Relaxed structures from a DFT study of Mg on B's site in Al7BN8 (Cm)

They can include metastable forms and reference structures, such as a clean host or a free molecule. Learned potentials proposed many of the starting structures, and made any amorphous part.

A periodic cell (Al42B5MgN48, net moment 1 μB), relaxed in DD-RSH-CAM:
96
Lattice="9.7657 0 0.0055 4.8829 -9.1373 0.0027 -0.0177 0 -10.5579" pbc="T T T"
Al 5.006 -6.077 -10.547
N 12.9 -6.093 -10.535
Al 9.889 -3.061 -10.543
N 8.017 -3.045 -10.537
N 3.118 0 -10.519
Al 5.001 0 -10.543
Al 7.38 -7.579 -9.701
N 10.397 -7.59 -9.674
Al 12.252 -7.589 -9.679
Al 2.496 -1.559 -9.703
N 5.514 -1.548 -9.677
Al 7.368 -1.55 -9.682
N 5.485 -7.627 -9.639
Al 2.484 -4.617 -9.643
N 10.366 -4.598 -9.622
N 5.483 -4.54 -9.625
Al 7.367 -4.521 -9.64
N 10.367 -1.511 -9.635
N 8.024 -7.41 -7.984
N 3.139 -1.727 -7.986
Al 9.878 -7.557 -7.897
Al 4.857 -7.518 -7.904
Al 4.994 -1.581 -7.901
Al 9.735 -1.62 -7.9
N 12.735 -7.493 -7.807
N 3.027 -4.771 -7.788
Al 4.943 -4.576 -7.849
Al 9.826 -4.562 -7.846
N 7.91 -4.368 -7.785
N 7.847 -1.647 -7.81
Mg 7.58 -9.136 -7.015
N 5.539 -6.091 -6.995
N 10.603 -6.073 -6.995
B 12.212 -6.08 -6.995
Al 7.386 -6.008 -6.996
Al 2.502 -3.129 -6.998
N 5.719 -3.065 -6.999
B 7.328 -3.057 -7.001
N 10.421 -3.047 -6.992
N 0.388 -0.001 -7.015
N 5.441 -0.001 -6.99
Al 7.327 -0.001 -6.974
N 12.758 -6.095 -5.395
N 7.875 -3.043 -5.397
Al 4.885 -6.093 -5.275
N 8.009 -6.095 -5.254
N 3.126 -3.043 -5.257
Al 5.009 -3.048 -5.252
Al 9.767 -3.046 -5.271
Al 9.892 -6.091 -5.248
Al 0.063 -0.001 -5.154
Al 4.906 0 -5.185
N 7.963 -0.001 -5.238
N 3.056 -0.001 -5.033
N 5.501 -4.596 -4.361
Al 7.382 -4.596 -4.369
Al 2.499 -4.542 -4.371
N 10.384 -4.542 -4.358
N 5.487 -7.584 -4.334
Al 7.383 -7.556 -4.278
N 10.401 -7.611 -4.329
Al 12.261 -7.626 -4.345
Al 2.5 -1.583 -4.28
N 10.37 -1.554 -4.331
N 5.518 -1.527 -4.332
Al 7.378 -1.513 -4.348
Al 4.963 -7.618 -2.552
Al 9.85 -7.589 -2.558
Al 4.967 -4.56 -2.584
Al 9.85 -4.578 -2.581
Al 4.967 -1.549 -2.562
N 12.814 -7.747 -2.506
N 7.929 -7.444 -2.462
N 7.934 -4.682 -2.534
N 3.051 -4.457 -2.537
N 3.046 -1.694 -2.464
Al 9.847 -1.52 -2.549
N 7.932 -1.391 -2.508
N 5.717 -6.082 -1.733
B 7.365 -6.077 -1.707
N 10.444 -6.078 -1.71
Al 12.279 -6.088 -1.7
B 2.481 -3.061 -1.71
N 5.562 -3.059 -1.713
Al 7.396 -3.051 -1.703
N 10.6 -3.056 -1.73
N 0.679 0 -1.715
Al 2.518 0 -1.695
N 5.715 0 -1.74
B 7.353 -0.001 -1.723
N 7.87 -6.047 -0.163
N 2.987 -3.091 -0.165
N 7.89 -0.001 -0.135
Al 9.77 -6.085 -0.004
Al 4.886 -3.053 -0.007
Al 0.019 -0.001 0.001

A periodic cell (Al42B5MgN48, charge +1), relaxed in DD-RSH-CAM:
96
Lattice="9.7657 0 0.0055 4.8829 -9.1373 0.0027 -0.0177 0 -10.5579" pbc="T T T"
Al 4.857 -9.12 -10.544
N 7.992 -9.106 -10.539
Al 9.887 -9.132 -10.525
Al 4.993 -6.069 -10.538
N 12.892 -6.076 -10.527
Al 4.873 -3.055 -10.542
Al 9.859 -3.06 -10.535
N 7.994 -3.022 -10.533
Al 2.413 -1.512 -9.924
N 10.391 -7.576 -9.696
Al 12.237 -7.565 -9.67
Al 7.371 -7.522 -9.742
N 5.483 -7.617 -9.642
Al 2.472 -4.61 -9.622
N 10.356 -4.59 -9.63
N 5.493 -4.539 -9.622
Al 7.371 -4.506 -9.633
Al 7.327 -1.55 -9.641
N 5.424 -1.547 -9.601
N 10.383 -1.504 -9.62
N 8.064 -7.296 -8.056
Al 4.82 -7.513 -7.892
Al 9.905 -7.532 -7.911
Al 9.735 -1.55 -7.851
N 12.726 -7.391 -7.823
N 3.041 -4.672 -7.794
Al 4.951 -4.554 -7.845
Al 9.834 -4.527 -7.847
N 7.923 -4.331 -7.789
N 7.846 -1.657 -7.81
Al 5.102 -1.501 -7.761
Mg 7.19 -8.854 -7.2
N 3.285 -1.446 -7.208
N 5.226 -9.089 -7.047
N 10.509 -9.05 -7.027
Al 12.356 -9.087 -6.976
N 5.539 -6.076 -6.994
B 12.189 -6.089 -7.009
Al 7.383 -5.95 -7.031
N 10.605 -6.035 -6.999
N 5.74 -3.068 -6.971
B 7.34 -3.034 -7.015
N 10.442 -3.015 -6.985
Al 2.507 -3.128 -6.854
N 3.209 -0.551 -5.673
N 12.736 -6.153 -5.371
N 7.892 -3.042 -5.389
Al 4.862 -6.107 -5.285
N 8.004 -6.09 -5.281
Al 9.889 -6.116 -5.267
Al 9.771 -3.058 -5.267
Al 5.001 -0.086 -5.319
N 3.137 -3.224 -5.153
Al 5.003 -3.093 -5.232
Al 0.034 -0.025 -5.244
N 7.946 -0.018 -5.194
N 10.323 -7.679 -4.362
N 5.514 -7.628 -4.355
Al 7.386 -4.561 -4.378
Al 2.504 -1.716 -4.35
Al 12.216 -7.674 -4.338
Al 12.233 -4.65 -4.306
N 5.517 -4.638 -4.342
N 10.358 -4.577 -4.346
N 5.531 -1.564 -4.332
N 10.394 -1.553 -4.349
Al 7.384 -1.526 -4.335
Al 7.309 -7.353 -4.207
Al 4.941 -7.637 -2.558
Al 9.856 -7.626 -2.571
Al 4.954 -4.556 -2.576
Al 9.828 -4.592 -2.576
Al 4.966 -1.552 -2.575
Al 9.848 -1.517 -2.569
N 12.796 -7.749 -2.5
N 7.947 -7.504 -2.506
N 7.909 -4.686 -2.53
N 3.03 -4.462 -2.487
N 3.041 -1.67 -2.512
N 7.935 -1.394 -2.493
Al 7.385 -9.136 -1.74
N 5.707 -6.085 -1.739
N 10.426 -6.099 -1.728
Al 12.26 -6.102 -1.677
B 7.324 -5.991 -1.691
B 2.449 -3.1 -1.744
N 5.544 -3.055 -1.698
N 10.595 -3.06 -1.728
Al 7.38 -3.035 -1.697
N 0.668 -0.006 -1.703
N 5.714 -0.022 -1.727
B 7.342 -0.018 -1.708
N 7.862 -6.016 -0.204
N 2.992 -3.08 -0.135
N 7.866 -0.005 -0.104
Al 9.765 -6.079 -0.015
